Relaxed point defects in CaPt4In6 (P-6m2)

Each is one defect in a periodic cell, named by the atoms that it adds and removes. Nearby atoms may have rearranged, and its site needn't be the most stable one. Unless it was free, the lattice is the bulk crystal's, which may come from another functional.

One In vacancy (Ca6In35Pt24), relaxed in r2SCAN:
65
Lattice="7.8334 0 -8.6173 -3.9167 6.784 -8.6173 3.9167 6.784 8.6173" pbc="T T T"
Ca 3.917 6.84 -12.979
Pt 3.917 3.971 -10.777
In 1.664 5.515 -10.761
In 6.182 5.465 -10.796
Pt 1.448 8.209 -10.771
Pt 6.343 8.17 -10.742
In 3.887 9.377 -10.734
In 5.484 3.16 -8.63
Pt 7.828 4.526 -8.617
Pt 0.009 4.601 -8.626
Ca 3.932 6.775 -8.617
In -0.17 7.386 -8.62
In 6.256 9.953 -8.608
Pt 3.853 11.259 -8.608
Ca 7.8 13.517 -8.629
In 7.932 2.622 -6.594
Pt 5.465 1.381 -6.5
Pt 3.93 3.99 -6.493
In -1.653 5.494 -6.472
In 1.656 5.513 -6.5
Pt 1.448 8.209 -6.464
Pt 6.353 8.19 -6.457
In 3.89 9.37 -6.474
Pt 7.849 10.756 -6.46
In 5.564 12.231 -6.468
In 6.192 5.482 -6.439
Pt -1.449 8.188 -6.347
In 3.947 0.453 -4.362
In 5.531 3.119 -4.372
In 2.341 3.186 -4.375
Pt -0.008 4.528 -4.326
Pt 7.825 4.526 -4.291
Ca 3.868 6.755 -4.256
In 7.865 7.23 -4.319
In 1.581 9.924 -4.255
In 6.269 9.949 -4.309
In 9.421 9.925 -4.299
Pt 3.909 11.311 -4.309
In 0.065 7.218 -4.245
In -1.588 9.948 -4.242
Pt 2.46 1.425 -2.26
Pt 3.935 3.945 -2.27
Pt 6.359 8.176 -2.157
Pt 9.355 8.175 -2.154
In 2.264 12.292 -2.16
In 0.077 2.62 -2.052
In 6.166 5.468 -2.145
In 9.468 5.46 -2.145
Pt 1.537 8.145 -2.118
In 3.94 9.418 -2.149
Pt 0.008 10.776 -2.121
In 1.695 5.387 -2.023
In 5.269 3.238 0.003
Ca 3.944 6.838 0.012
In 0.005 7.238 0.013
In 7.846 7.211 -0.004
In 1.595 9.951 0.004
In 6.259 9.957 -0.009
In 1.686 5.408 2.052
Pt 6.338 8.173 2.121
In 3.923 9.422 2.145
In 6.154 5.462 2.16
Pt 1.515 8.163 2.154
Pt 3.913 3.941 2.26
Ca 3.867 6.813 4.309
